Relaxed structures from a DFT study of the (111)[1-10] symmetric tilt grain boundary in rutile TiO2

They can include metastable forms and reference structures, such as a clean host or a free molecule. Learned potentials proposed many of the starting structures, and made any amorphous part.

One form of the boundary (56 O and 28 Ti atoms), relaxed in r2SCAN:
84
Lattice="3.2501 -4.3913 0 3.2501 4.3913 0 -0.31 0.2837 30.6564" pbc="T T T"
Ti 1.625 -2.196 0
O 4.879 -1.247 0.843
O 2.894 -3.17 1.118
O 3.605 1.208 1.085
Ti 1.667 1.242 1.154
O 1.613 -0.712 1.323
Ti 4.925 0.162 2.159
O 1.682 1.147 3.06
Ti 1.707 -0.77 3.239
O 3.601 -0.829 3.265
O 2.892 3.61 3.263
O 4.808 1.679 3.526
Ti 4.942 -1.716 4.479
O 1.576 -0.768 5.212
O 3.568 -2.783 5.398
Ti 4.89 1.531 5.39
O 4.834 -0.24 5.568
O 2.911 1.807 5.737
Ti 1.171 0.368 6.587
O 1.771 -2.42 7.454
O 2.784 0.08 7.598
O 4.465 -2.303 7.757
Ti 3.211 1.945 7.812
O 3.291 3.939 7.853
Ti 3.142 -1.511 8.66
O 3.147 2.058 9.662
O 4.351 -0.436 9.781
Ti 3.079 4.016 9.88
O 1.788 -0.416 9.954
O 3.024 -2.871 10.069
Ti 3.04 0.488 10.937
O 3.043 4.031 11.792
O 1.812 1.547 12.035
Ti 2.992 -2.822 12.07
O 4.358 1.583 12.073
O 3.125 -0.898 12.293
Ti 3.008 2.533 13.117
O 3.084 -2.781 13.992
O 1.112 -0.844 14.224
O 5.072 -0.848 14.244
Ti 3.042 -0.85 14.254
O 3.084 1.084 14.475
Ti -0.155 0.142 15.328
O 3.106 -0.8 16.182
O 1.118 1.132 16.412
Ti 3.148 1.134 16.402
O 5.078 1.128 16.432
O 3.106 3.065 16.664
Ti 3.182 -2.25 17.54
O 3.065 1.182 18.363
O 1.832 -1.299 18.583
O 4.378 -1.264 18.621
Ti 3.199 3.106 18.587
O 3.147 -3.747 18.865
Ti 3.15 -0.204 19.719
O 3.166 3.155 20.587
O 4.402 0.7 20.703
Ti 3.111 -3.733 20.777
O 1.839 0.719 20.875
O 3.043 -1.774 20.995
Ti 3.048 1.795 21.997
O 2.899 -3.655 22.803
Ti 2.98 -1.661 22.845
O 1.725 2.587 22.899
O 3.406 0.204 23.059
O 4.419 2.703 23.202
Ti 5.019 -0.084 24.07
O 3.28 -1.524 24.919
O 1.356 0.524 25.088
Ti 1.301 -1.248 25.267
O 2.622 3.067 25.259
O 4.615 1.052 25.444
Ti 1.248 2 26.177
O 1.382 -1.395 27.13
O 3.298 -3.326 27.394
O 2.589 1.112 27.392
Ti 4.483 1.054 27.418
O 4.509 -0.863 27.597
Ti 1.265 0.122 28.497
O 4.577 0.996 29.333
Ti 4.524 -0.959 29.503
O 3.296 3.454 29.539
O 2.585 -0.924 29.571
O 1.311 1.531 29.814

One form of the boundary (60 O and 30 Ti atoms), relaxed in r2SCAN:
90
Lattice="3.2501 -4.3913 0 3.2501 4.3913 0 -0.673 2.4195 32.7751" pbc="T T T"
Ti 0 0 0
O 3.259 0.939 0.855
O 1.273 -0.994 1.081
Ti 3.265 -1.009 1.063
O 5.233 -0.991 1.104
O 3.259 -2.927 1.337
Ti 3.286 2.407 2.206
O 3.216 -1.043 3.033
Ti 3.333 -2.965 3.282
O 1.985 1.439 3.258
O 4.531 1.405 3.292
O 3.298 3.887 3.525
Ti 3.332 0.357 4.362
O 3.316 -3.017 5.258
O 4.544 -0.584 5.38
Ti 3.311 3.86 5.462
O 2.004 -0.571 5.56
O 3.204 1.894 5.672
Ti 3.276 -1.582 6.659
O 3.098 3.787 7.394
Ti 3.16 1.728 7.525
O 5.141 1.937 7.567
O 3.639 -0.043 7.785
O 1.292 1.864 7.852
Ti 5.524 0.393 8.741
O 3.246 1.865 9.629
O 0.899 -0.041 9.696
O 2.65 -2.451 9.914
Ti 1.384 1.729 9.954
O 4.692 -0.603 10.086
Ti 4.52 2.81 10.826
O 1.335 1.898 11.809
O 2.534 -0.567 11.919
Ti 4.48 -0.524 12.016
O 3.243 3.812 12.102
O 4.472 1.377 12.223
Ti 1.203 0.372 13.113
O 4.484 -0.501 13.955
O 0.008 1.408 14.189
O 2.552 1.443 14.227
Ti 4.441 1.416 14.208
O 1.324 -1.037 14.446
Ti 1.237 2.408 15.289
O 4.545 1.472 16.145
Ti 1.289 -0.986 16.388
O 3.268 -0.987 16.413
O 2.559 3.406 16.362
O 1.282 0.947 16.631
Ti 4.59 0.012 17.486
O 4.503 3.457 18.329
O 3.275 0.977 18.548
Ti 1.386 1.003 18.567
O 5.819 1.011 18.586
O 1.343 2.92 18.82
Ti 4.624 2.048 19.662
O 1.355 1.042 20.552
O 2.584 -1.392 20.673
Ti 1.347 2.943 20.759
O 3.293 2.987 20.857
O 4.492 0.522 20.966
Ti 1.307 -0.391 21.949
O 1.135 3.022 22.69
Ti 4.443 0.69 22.821
O 3.177 4.87 22.861
O 2.581 0.554 23.146
O 4.928 2.46 23.079
Ti 0.303 2.026 24.034
O 4.535 0.556 24.923
O 2.189 2.463 24.99
O 0.686 0.483 25.208
Ti 2.667 0.692 25.25
O 2.729 -1.367 25.381
Ti 2.551 4.002 26.116
O 2.623 0.525 27.103
O 3.823 2.99 27.215
Ti 2.516 -1.441 27.313
O 1.283 3.004 27.395
O 2.511 5.437 27.517
Ti 2.496 2.062 28.413
O 2.529 -1.468 29.25
O 1.297 1.014 29.483
O 3.842 0.981 29.517
Ti 2.494 5.385 29.493
O 2.611 3.462 29.742
Ti 2.541 0.013 30.569
O 2.568 5.346 31.438
O 0.594 3.411 31.671
Ti 2.562 3.429 31.712
O 4.554 3.414 31.694
O 2.569 1.48 31.92

One form of the boundary (112 O and 56 Ti atoms), relaxed in r2SCAN:
168
Lattice="9.7502 -4.3913 0 3.2501 4.3913 0 0 0 31.2068" pbc="T T T"
Ti 4.875 -2.196 0
Ti 1.625 2.196 0
O 8.121 -1.27 0.86
O 4.883 3.152 0.855
Ti 8.163 -3.227 1.143
O 10.102 -3.194 1.076
O 2.902 1.21 1.081
O 6.857 1.202 1.09
O 9.391 1.192 1.087
Ti 4.87 1.313 1.128
O 4.88 -0.728 1.34
O 11.372 -0.739 1.358
Ti 8.132 0.15 2.102
Ti 1.664 0.241 2.255
O 8.133 -3.202 3.043
O 4.873 1.17 3.032
Ti 4.905 -0.696 3.202
Ti 11.383 -0.881 3.302
O 2.895 -0.755 3.31
O 6.854 -0.749 3.309
O 9.4 -0.742 3.313
O 3.605 3.641 3.31
O 1.625 1.699 3.481
O 8.124 1.679 3.495
Ti 8.167 -1.789 4.361
Ti 4.837 2.734 4.507
O 4.87 -0.874 5.248
O 11.379 -0.826 5.272
Ti 8.108 1.575 5.276
O 6.834 -2.727 5.449
O 6.162 1.634 5.438
O 9.395 -2.725 5.466
O 3.601 1.638 5.457
O 1.615 -0.295 5.798
O 8.134 -0.234 5.827
Ti 1.63 1.65 5.802
Ti 4.91 0.535 6.445
Ti 11.318 0.608 6.471
O 1.626 1.614 7.533
O 8.126 -2.221 7.822
Ti 1.61 -0.44 7.849
Ti 8.11 -0.44 7.755
O 3.609 -0.069 7.804
O 6.141 -0.073 7.78
O 10.109 -0.069 7.799
O 12.642 -0.073 7.824
O 4.876 2.17 7.781
O 8.126 1.614 8.07
Ti 4.818 0.608 9.132
Ti 11.41 0.535 9.159
O 8.115 -0.295 9.805
O 1.634 -0.234 9.776
Ti 8.13 1.65 9.802
O 6.851 -2.753 10.147
O 6.145 1.666 10.137
O 9.412 -2.758 10.165
O 3.584 1.665 10.154
O 4.879 -0.826 10.332
Ti 1.608 1.575 10.327
O 11.37 -0.874 10.355
Ti 8.087 -1.658 11.097
Ti 4.916 2.603 11.242
O 1.624 1.679 12.108
O 8.125 1.699 12.122
Ti 4.882 -0.881 12.301
O 9.395 -0.755 12.294
O 2.9 -0.742 12.291
O 6.855 -0.75 12.293
O 3.604 3.643 12.295
Ti 11.405 -0.696 12.401
O 8.123 -3.221 12.571
O 4.883 1.189 12.561
Ti 8.164 0.241 13.349
Ti 1.632 0.15 13.502
O 4.872 -0.739 14.246
O 11.38 -0.728 14.263
O 10.107 -3.189 14.514
Ti 8.12 -3.078 14.475
O 2.891 1.192 14.517
Ti 4.913 1.164 14.46
O 6.852 1.197 14.527
O 9.402 1.21 14.523
O 8.133 -1.239 14.748
O 4.871 3.122 14.743
Ti 4.875 -2.196 15.603
Ti 1.625 2.196 15.603
O 8.129 -3.122 16.464
O 4.867 1.239 16.459
O 3.599 -1.21 16.684
O 6.148 -1.197 16.679
Ti 8.087 -1.164 16.746
O 10.109 -1.192 16.69
Ti 4.88 3.078 16.732
O 2.893 3.189 16.693
O 1.62 0.728 16.944
O 8.129 0.739 16.961
Ti 11.369 -0.15 17.705
Ti 4.836 -0.241 17.858
O 8.118 -1.189 18.646
O 4.878 3.221 18.636
Ti 1.595 0.696 18.806
O 9.396 -3.643 18.912
O 6.145 0.75 18.914
O 10.1 0.742 18.916
O 3.605 0.755 18.913
Ti 8.118 0.881 18.905
O 4.875 -1.699 19.084
O 11.376 -1.679 19.099
Ti 8.084 -2.603 19.965
Ti 4.913 1.658 20.11
Ti 11.392 -1.575 20.88
O 8.121 0.826 20.875
O 1.63 0.874 20.851
O 3.588 2.758 21.041
O 6.855 -1.666 21.07
O 9.417 -1.665 21.052
O 6.149 2.753 21.06
Ti 4.871 -1.65 21.405
O 11.366 0.234 21.43
O 4.885 0.295 21.402
Ti 1.591 -0.535 22.048
Ti 8.182 -0.608 22.075
O 4.874 -1.614 23.137
O 8.124 -2.17 23.425
O 0.359 0.073 23.383
O 2.891 0.069 23.408
O 6.859 0.073 23.427
O 9.391 0.069 23.403
Ti 11.39 0.44 23.358
O 4.874 2.221 23.385
Ti 4.89 0.44 23.452
O 11.374 -1.614 23.673
Ti 1.682 -0.608 24.736
Ti 8.091 -0.535 24.762
Ti 11.371 -1.65 25.405
O 4.866 0.234 25.38
O 11.385 0.295 25.408
O 3.605 2.725 25.74
O 6.839 -1.634 25.769
O 9.399 -1.638 25.75
O 6.167 2.727 25.758
Ti 4.892 -1.575 25.93
O 1.621 0.826 25.935
O 8.131 0.874 25.959
Ti 8.163 -2.734 26.7
Ti 4.834 1.789 26.846
O 4.876 -1.679 27.712
O 11.375 -1.699 27.726
O 9.395 -3.641 27.897
O 3.6 0.742 27.894
O 6.146 0.749 27.898
O 10.105 0.755 27.897
Ti 1.618 0.881 27.905
Ti 8.095 0.696 28.004
O 8.128 -1.17 28.174
O 4.868 3.202 28.164
Ti 11.336 -0.241 28.952
Ti 4.868 -0.15 29.105
O 1.629 0.739 29.849
O 8.12 0.728 29.866
Ti 8.13 -1.313 30.078
O 3.609 -1.192 30.12
O 6.143 -1.202 30.117
O 10.099 -1.21 30.126
O 2.898 3.194 30.131
Ti 4.837 3.227 30.064
O 4.879 1.27 30.346
O 8.117 -3.152 30.352

One form of the boundary (60 O and 30 Ti atoms), relaxed in r2SCAN:
90
Lattice="3.2501 -4.3913 0 3.2501 4.3913 0 0.009 2.0046 33.3503" pbc="T T T"
Ti 3.25 0 0
O 3.253 -3.447 0.855
O 1.98 -0.985 1.091
O 4.521 -0.987 1.092
Ti 3.292 3.417 1.131
O 3.254 1.476 1.344
Ti 3.308 -2.051 2.161
O 3.256 3.37 3.039
O 1.275 1.446 3.301
O 5.234 1.448 3.3
Ti 3.298 1.504 3.266
O 3.252 -0.511 3.521
Ti 3.255 -3.877 4.534
O 3.253 1.354 5.23
Ti 3.245 -0.592 5.32
O 1.295 -0.522 5.445
O 5.208 -0.523 5.442
O 3.251 -2.431 5.799
Ti 3.236 2.727 6.541
O 1.975 2.087 7.753
O 4.523 2.092 7.755
O 3.247 4.333 7.782
Ti 3.246 -2.651 7.876
O 3.254 -0.61 8.079
Ti 3.266 2.803 9.22
O 3.25 -2.523 9.788
Ti 3.259 -0.554 9.831
O 1.284 -0.573 10.139
O 5.228 -0.577 10.137
O 3.256 1.335 10.321
Ti 3.248 4.866 11.24
O 3.255 -0.51 12.093
O 1.274 1.434 12.275
O 5.233 1.435 12.276
Ti 3.25 1.324 12.376
O 3.254 3.366 12.538
Ti 3.254 -1.9 13.367
O 3.253 1.47 14.237
Ti 3.256 3.458 14.421
O 1.984 -0.986 14.495
O 4.525 -0.986 14.495
O 3.255 -3.442 14.726
Ti 3.256 -0.036 15.639
O 3.254 3.464 16.438
Ti 0.004 1.002 16.675
O 1.986 1.002 16.676
O 4.523 1.002 16.675
O 3.255 -1.459 16.912
Ti 3.253 2.041 17.712
O 3.254 5.447 18.624
Ti 3.254 -1.453 18.93
O 1.984 2.991 18.855
O 4.526 2.991 18.855
O 3.256 0.535 19.113
Ti 3.255 3.904 19.983
O 3.256 -1.362 20.812
Ti 3.259 0.68 20.974
O 1.276 0.57 21.074
O 5.235 0.571 21.076
O 3.254 2.514 21.257
Ti 3.261 -2.861 22.11
O 3.253 0.669 23.03
O 1.282 2.581 23.213
O 5.225 2.577 23.211
Ti 3.25 2.559 23.52
O 3.259 4.527 23.563
Ti 3.243 -0.798 24.13
O 3.255 2.614 25.272
Ti 3.263 4.656 25.474
O 3.262 -2.328 25.569
O 1.986 -0.088 25.595
O 4.534 -0.082 25.597
Ti 3.273 -0.722 26.809
O 3.258 4.436 27.551
O 1.301 2.527 27.908
O 5.214 2.527 27.905
Ti 3.264 2.597 28.03
O 3.256 0.651 28.12
Ti 3.254 5.881 28.816
O 3.257 2.515 29.829
O 1.275 0.557 30.05
O 5.235 0.559 30.049
Ti 3.211 0.501 30.085
O 3.253 -1.366 30.311
Ti 3.201 4.056 31.189
O 3.255 0.528 32.007
Ti 3.217 -1.412 32.219
O 1.988 2.991 32.258
O 4.529 2.99 32.259
O 3.256 5.452 32.495
